Relaxed structures: I4/mmm MoSi2(001) on Pnma Ca3SiO(100)

6 cells of MoSi2(001) on 1 of Ca3SiO(100), with [100] along [001]; the film is strained by +4.0% and −2.3% in the plane and +0.2% along its normal. The learned potential PET-MAD placed the film on the substrate, for up to three pairs of terminations. DFT then relaxed up to 6 Å on each side of the interface, with the rest of the substrate held and the rest of the film rigid, and the same atoms of each slab alone.

The interface (42 Ca, 18 Mo, 14 O and 50 Si atoms), relaxed in r2SCAN+rVV10:
124
Lattice="6.652 0 0 0 9.3745 0 0 0 48" pbc="T T F"
Ca 5.477 0.033 6.788
Ca 5.481 4.658 6.788
Ca 3.089 2.345 7.915
O 3.501 0.025 7.994
O 3.502 4.664 7.993
Ca 3.345 7.03 8.029
Si 6.562 2.344 8.229
Si 6.503 7.036 8.174
Ca 1.514 4.781 9.443
Ca 1.516 9.281 9.442
Ca 4.82 0.141 9.873
Ca 4.82 4.543 9.872
O 6.646 0.004 11.348
O 6.646 4.683 11.348
Si 3.283 7.032 11.314
Ca 6.483 7.031 11.322
Ca 0.231 2.344 11.35
Si 3.294 2.345 11.387
Ca 1.707 4.842 12.928
Ca 1.707 9.219 12.928
Ca 5.033 0.155 13.017
Ca 5.033 4.532 13.017
O 3.326 0 14.631
Ca 3.108 2.344 14.628
Si 6.649 2.344 14.647
O 3.326 4.687 14.631
Si 0.003 7.031 14.614
Ca 3.544 7.031 14.634
Ca 1.619 4.842 16.245
Ca 1.619 9.219 16.245
Ca 4.945 0.155 16.333
Ca 4.945 4.532 16.333
O 0 0 17.947
Ca 0.218 2.344 17.944
O 0 4.687 17.947
Si 3.323 7.031 17.931
Ca 6.434 7.031 17.95
Si 3.329 2.344 17.963
Ca 5.033 0.155 19.649
Ca 5.033 4.532 19.649
Ca 1.707 4.842 19.561
Ca 1.707 9.219 19.561
Si 0.003 7.031 21.247
O 3.326 0 21.263
Ca 3.108 2.344 21.26
Si 6.649 2.344 21.279
O 3.326 4.687 21.263
Ca 3.544 7.031 21.266
Ca 1.619 4.842 22.877
Ca 1.619 9.219 22.877
Ca 4.945 0.155 22.965
Ca 4.945 4.532 22.965
Si 3.37 7.031 24.371
Ca 0.229 2.344 24.456
Ca 6.39 7.031 24.527
O 0.025 0.042 24.599
Si 3.368 2.344 24.635
O 0.025 4.646 24.599
Ca 1.951 4.979 26.04
Ca 1.951 9.083 26.04
Ca 5.062 0.126 26.478
Ca 5.062 4.562 26.478
Si 0.088 7.032 27.482
O 3.247 4.736 27.836
O 3.247 9.327 27.836
Ca 3.974 7.032 28.493
Ca 3.354 2.345 28.647
Ca 1.347 5.076 29.185
Ca 1.347 8.988 29.185
Si 6.473 2.345 29.319
Si 2.688 7.033 31.147
Si 6.167 7.033 31.118
Si 2.86 0.776 31.249
Si 6.054 0.778 31.169
Si 2.861 3.916 31.249
Si 6.054 3.913 31.168
Mo 1.069 2.346 32.391
Mo 4.458 2.346 32.437
Mo 1.106 5.47 32.43
Mo 4.482 5.496 32.405
Mo 1.107 8.595 32.43
Mo 4.482 8.569 32.405
Si 2.783 0.757 33.692
Si 6.112 0.778 33.7
Si 2.783 3.934 33.692
Si 6.112 3.913 33.7
Si 2.772 7.033 33.67
Si 6.132 7.033 33.684
Si 1.123 2.345 34.988
Si 4.447 2.345 35.001
Si 1.123 5.473 35.002
Si 4.458 5.476 34.996
Si 1.123 8.591 35.002
Si 4.458 8.588 34.996
Mo 2.789 0.782 36.293
Mo 6.115 0.782 36.293
Mo 2.789 3.907 36.293
Mo 6.115 3.907 36.293
Mo 2.789 7.032 36.293
Mo 6.115 7.032 36.293
Si 1.127 2.344 37.562
Si 4.453 2.344 37.562
Si 1.127 5.469 37.562
Si 4.453 5.469 37.562
Si 1.127 8.594 37.562
Si 4.453 8.594 37.562
Si 2.789 0.781 38.864
Si 6.115 0.781 38.864
Si 2.789 3.906 38.864
Si 6.115 3.906 38.864
Si 2.789 7.03 38.864
Si 6.115 7.03 38.864
Mo 1.125 2.343 40.115
Mo 4.451 2.343 40.115
Mo 1.125 5.468 40.115
Mo 4.451 5.468 40.115
Mo 1.125 8.593 40.115
Mo 4.451 8.593 40.115
Si 2.79 0.779 41.35
Si 6.116 0.779 41.35
Si 2.79 3.904 41.35
Si 6.116 3.904 41.35
Si 2.79 7.029 41.35
Si 6.116 7.029 41.35

The strained slab of I4/mmm MoSi2(001) alone (18 Mo and 36 Si atoms), relaxed in r2SCAN+rVV10:
54
Lattice="6.652 0 0 0 9.3745 0 0 0 24" pbc="T T F"
Si 2.824 0.781 6.94
Si 6.15 0.78 6.939
Si 2.824 3.905 6.939
Si 6.15 3.905 6.94
Si 2.824 7.03 6.94
Si 6.15 7.03 6.939
Mo 1.161 2.343 8.13
Mo 4.487 2.343 8.13
Mo 1.161 5.468 8.13
Mo 4.487 5.468 8.13
Mo 1.161 8.593 8.13
Mo 4.487 8.593 8.13
Si 2.824 0.781 9.414
Si 6.15 0.781 9.414
Si 2.824 3.906 9.414
Si 6.15 3.906 9.414
Si 2.824 7.031 9.414
Si 6.15 7.031 9.414
Si 1.161 2.344 10.709
Si 4.487 2.344 10.709
Si 1.161 5.469 10.709
Si 4.487 5.469 10.709
Si 1.161 8.594 10.709
Si 4.487 8.594 10.709
Mo 2.824 0.782 12.004
Mo 6.15 0.782 12.004
Mo 2.824 3.907 12.004
Mo 6.15 3.907 12.004
Mo 2.824 7.032 12.004
Mo 6.15 7.032 12.004
Si 1.161 2.344 13.274
Si 4.487 2.344 13.274
Si 1.161 5.469 13.274
Si 4.487 5.469 13.274
Si 1.161 8.594 13.274
Si 4.487 8.594 13.274
Si 2.823 0.781 14.575
Si 6.149 0.781 14.575
Si 2.823 3.906 14.575
Si 6.149 3.906 14.575
Si 2.823 7.031 14.575
Si 6.149 7.031 14.575
Mo 1.159 2.343 15.827
Mo 4.486 2.343 15.827
Mo 1.159 5.468 15.827
Mo 4.486 5.468 15.827
Mo 1.159 8.593 15.827
Mo 4.486 8.593 15.827
Si 2.824 0.779 17.062
Si 6.151 0.779 17.062
Si 2.824 3.904 17.062
Si 6.151 3.904 17.062
Si 2.824 7.029 17.062
Si 6.151 7.029 17.062

The interface (42 Ca, 18 Mo, 14 O and 50 Si atoms), relaxed in r2SCAN+rVV10:
124
Lattice="6.652 0 0 0 9.3745 0 0 0 48" pbc="T T F"
Ca 1.133 4.714 6.784
Ca 1.132 9.354 6.784
Ca 3.561 7.03 7.888
Ca 3.322 2.344 7.997
O 3.124 4.708 7.974
O 3.124 9.35 7.974
Si 0.129 2.345 8.191
Si 0.075 7.033 8.227
Ca 5.101 0.086 9.494
Ca 5.102 4.599 9.494
Ca 1.805 4.823 9.835
Ca 1.804 9.234 9.835
Ca 0.161 2.344 11.325
Si 3.381 2.345 11.332
O 0.014 4.689 11.355
Si 3.365 7.034 11.362
Ca 6.421 7.03 11.359
O 0.014 9.372 11.355
Ca 1.707 4.842 12.935
Ca 1.707 9.219 12.935
Ca 5.033 0.155 13.024
Ca 5.033 4.532 13.024
O 3.326 0 14.637
Ca 3.108 2.344 14.634
O 3.326 4.687 14.637
Si 0.003 7.031 14.621
Ca 3.544 7.031 14.64
Si 6.649 2.344 14.654
Ca 4.945 0.155 16.34
Ca 4.945 4.532 16.34
Ca 1.619 4.842 16.251
Ca 1.619 9.219 16.251
Si 3.323 7.031 17.937
O 0 0 17.953
Ca 0.218 2.344 17.951
Si 3.329 2.344 17.97
O 0 4.687 17.953
Ca 6.434 7.031 17.956
Ca 1.707 4.842 19.567
Ca 1.707 9.219 19.567
Ca 5.033 0.155 19.656
Ca 5.033 4.532 19.656
O 3.326 0 21.27
Ca 3.108 2.344 21.267
Si 6.649 2.344 21.286
O 3.326 4.687 21.27
Si 0.003 7.031 21.253
Ca 3.544 7.031 21.272
Ca 1.619 4.842 22.883
Ca 1.619 9.219 22.883
Ca 4.945 0.155 22.972
Ca 4.945 4.532 22.972
Si 3.248 2.344 24.424
Ca 0.19 2.344 24.527
Si 3.298 7.031 24.545
O 6.608 0.005 24.576
O 6.607 4.683 24.578
Ca 6.512 7.032 24.691
Ca 4.72 0.207 26.08
Ca 4.718 4.48 26.08
Ca 1.515 0.05 26.469
Ca 1.515 4.643 26.469
Si 6.459 2.345 27.685
O 3.352 0.02 27.809
O 3.353 4.671 27.811
Si 6.641 7.037 27.867
Ca 3.062 7.034 28.075
Ca 2.863 2.35 28.596
Ca 5.31 4.773 29.077
Ca 5.303 9.298 29.078
Si 0.339 7.048 30.831
Si 3.995 7.05 31.012
Si 0.621 0.86 31.091
Si 0.625 3.874 31.096
Si 3.786 0.897 31.213
Si 3.782 3.835 31.218
Mo 2.202 5.519 32.299
Mo 5.559 5.478 32.337
Mo 2.201 8.588 32.296
Mo 5.561 8.627 32.334
Mo 2.171 2.365 32.428
Mo 5.522 2.366 32.38
Si 0.547 0.767 33.612
Si 3.863 0.771 33.637
Si 0.547 3.963 33.614
Si 3.862 3.959 33.64
Si 0.534 7.053 33.557
Si 3.895 7.053 33.561
Si 2.198 2.365 34.943
Si 5.535 2.365 34.925
Si 2.203 5.508 34.91
Si 5.539 5.503 34.921
Si 2.203 8.597 34.91
Si 5.539 8.601 34.92
Mo 0.543 0.803 36.217
Mo 3.869 0.803 36.217
Mo 0.543 3.928 36.217
Mo 3.869 3.928 36.217
Mo 0.543 7.052 36.217
Mo 3.869 7.052 36.217
Si 2.207 2.364 37.487
Si 5.533 2.364 37.487
Si 2.207 5.489 37.487
Si 5.533 5.489 37.487
Si 2.207 8.614 37.487
Si 5.533 8.614 37.487
Si 0.543 0.801 38.788
Si 3.869 0.801 38.788
Si 0.543 3.926 38.788
Si 3.869 3.926 38.788
Si 0.543 7.051 38.788
Si 3.869 7.051 38.788
Mo 2.205 2.364 40.04
Mo 5.531 2.364 40.04
Mo 2.205 5.489 40.04
Mo 5.531 5.489 40.04
Mo 2.205 8.613 40.04
Mo 5.531 8.613 40.04
Si 0.544 0.8 41.275
Si 3.87 0.8 41.275
Si 0.544 3.924 41.275
Si 3.87 3.924 41.275
Si 0.544 7.049 41.275
Si 3.87 7.049 41.275

The interface (42 Ca, 18 Mo, 14 O and 50 Si atoms), relaxed in r2SCAN+rVV10:
124
Lattice="6.652 0 0 0 9.3745 0 0 0 48" pbc="T T F"
Ca 5.628 0.009 6.808
Ca 0.983 4.698 6.792
Ca 3.203 2.325 7.961
O 2.995 4.676 7.956
Ca 3.449 6.996 7.964
O 3.622 9.363 7.974
Si 0.02 2.321 8.219
Si 6.605 7.003 8.217
Ca 5.02 4.564 9.536
Ca 1.603 9.251 9.478
Ca 1.727 4.808 9.829
Ca 4.888 0.121 9.867
Si 3.318 7.051 11.334
Ca 0.203 2.337 11.353
Si 3.336 2.372 11.36
O 6.641 4.684 11.37
Ca 6.446 7.028 11.354
O 0.016 9.372 11.367
Ca 1.707 4.842 12.943
Ca 1.707 9.219 12.943
Ca 5.033 0.155 13.032
Ca 5.033 4.532 13.032
O 3.326 0 14.645
Ca 3.108 2.344 14.643
O 3.326 4.687 14.645
Si 0.003 7.031 14.629
Ca 3.544 7.031 14.648
Si 6.649 2.344 14.662
Ca 4.945 0.155 16.348
Ca 4.945 4.532 16.348
Ca 1.619 4.842 16.259
Ca 1.619 9.219 16.259
Si 3.323 7.031 17.945
O 0 0 17.962
Ca 0.218 2.344 17.959
Si 3.329 2.344 17.978
O 0 4.687 17.962
Ca 6.434 7.031 17.964
Ca 1.707 4.842 19.575
Ca 1.707 9.219 19.575
Ca 5.033 0.155 19.664
Ca 5.033 4.532 19.664
O 3.326 0 21.277
Ca 3.108 2.344 21.275
Si 6.649 2.344 21.294
O 3.326 4.687 21.277
Si 0.003 7.031 21.261
Ca 3.544 7.031 21.28
Ca 1.619 4.842 22.891
Ca 1.619 9.219 22.891
Ca 4.945 0.155 22.98
Ca 4.945 4.532 22.98
Ca 0.203 2.347 24.37
Si 3.308 2.337 24.536
Si 3.317 6.983 24.512
O 0.017 0.065 24.626
O 6.646 4.634 24.611
Ca 6.478 7.056 24.69
Ca 1.942 9.357 25.983
Ca 4.809 4.515 26.054
Ca 1.587 4.682 26.477
Ca 5.194 0.265 26.675
O 3.233 0.052 27.733
O 3.455 4.658 27.736
Si 0.01 7.047 27.738
Ca 3.426 7.051 27.73
Ca 3.227 2.39 28.599
Si 6.592 2.31 29.227
Ca 5.106 5.035 29.287
Ca 1.606 8.984 29.282
Si 3.349 7.016 31.007
Si 0.006 7.024 31.105
Si 3.434 0.722 31.214
Si 6.536 0.793 31.218
Si 0.158 3.847 31.212
Si 3.244 3.954 31.211
Mo 5.011 2.361 32.446
Mo 1.686 5.488 32.429
Mo 5.073 5.464 32.418
Mo 1.6 8.572 32.419
Mo 4.983 8.552 32.435
Mo 1.688 2.3 32.452
Si 3.352 0.733 33.694
Si 6.641 0.762 33.718
Si 0.043 3.903 33.715
Si 3.33 3.927 33.691
Si 0.01 7.019 33.695
Si 3.339 7.017 33.654
Si 1.684 2.329 35.011
Si 4.998 2.334 35.01
Si 1.685 5.463 35.015
Si 5.005 5.461 35.011
Si 1.674 8.575 35.011
Si 4.995 8.574 35.016
Mo 0.014 0.769 36.304
Mo 3.34 0.769 36.304
Mo 0.014 3.894 36.304
Mo 3.34 3.894 36.304
Mo 0.014 7.018 36.304
Mo 3.34 7.018 36.304
Si 1.677 2.331 37.574
Si 5.003 2.331 37.574
Si 1.677 5.455 37.574
Si 5.003 5.455 37.574
Si 1.677 8.58 37.574
Si 5.003 8.58 37.574
Si 0.014 0.767 38.876
Si 3.34 0.767 38.876
Si 0.014 3.892 38.876
Si 3.34 3.892 38.876
Si 0.014 7.017 38.876
Si 3.34 7.017 38.876
Mo 1.676 2.33 40.127
Mo 5.002 2.33 40.127
Mo 1.676 5.455 40.127
Mo 5.002 5.455 40.127
Mo 1.676 8.579 40.127
Mo 5.002 8.579 40.127
Si 0.015 0.766 41.362
Si 3.341 0.766 41.362
Si 0.015 3.891 41.362
Si 3.341 3.891 41.362
Si 0.015 7.015 41.362
Si 3.341 7.015 41.362
